Relaxed surfaces of BiCuS (P1)

Miller indices refer to the conventional cell with roughly a = 4.1 Å, b = 5.7 Å, c = 6.4 Å, alpha = 79.9°, beta = 89.9°, gamma = 81.0°. A slab's termination, or an adsorbate's site, needn't be the most stable one. Unless it was free, the lattice is the bulk crystal's, which may come from another functional.

A (010) slab (6 Bi, 6 Cu and 6 S atoms), relaxed in r2SCAN with the first 6 atoms held:
18
Lattice="4.0728 0 0 0.1032 6.3052 0 0 0 28.7843" pbc="T T F"
Bi 1.738 5.603 12.813
Bi 3.671 1.527 13.226
S 1.803 4.626 15.276
Cu 3.841 3.72 15.624
Cu 1.831 0.502 15.923
S 3.854 1.476 15.971
Bi 0.362 0.313 7.184
Bi 2.405 2.498 7.551
S 0.464 5.752 9.666
Cu 2.502 4.812 9.979
S 2.474 2.548 10.208
Cu 0.446 1.596 10.442
Bi 3.267 5.03 18.566
Bi 1.122 0.997 18.885
S 3.33 4.248 21.098
Cu 1.295 3.299 21.202
Cu 3.32 0.148 21.518
S 1.276 1.073 21.563

A (010) slab (6 Bi, 6 Cu and 6 S atoms), relaxed in r2SCAN with the first 6 atoms held:
18
Lattice="4.0728 0 0 0.1032 6.3052 0 0 0 29.1589" pbc="T T F"
S 1.803 4.626 12.813
Cu 3.841 3.72 13.161
Cu 1.831 0.502 13.46
S 3.854 1.476 13.508
Bi 3.201 4.867 15.933
Bi 1.062 0.791 16.346
S 1.868 5.618 7.344
Cu 3.905 4.668 7.521
Cu 1.821 1.515 7.67
S 3.855 2.446 7.795
Bi 1.893 5.652 10.122
Bi 3.842 1.725 10.507
S 3.219 4.048 18.456
Cu 1.182 3.05 18.738
S 1.19 0.798 19.016
Cu 3.272 6.045 19.653
Bi 0.445 4.477 21.64
Bi 2.449 0.19 22.244
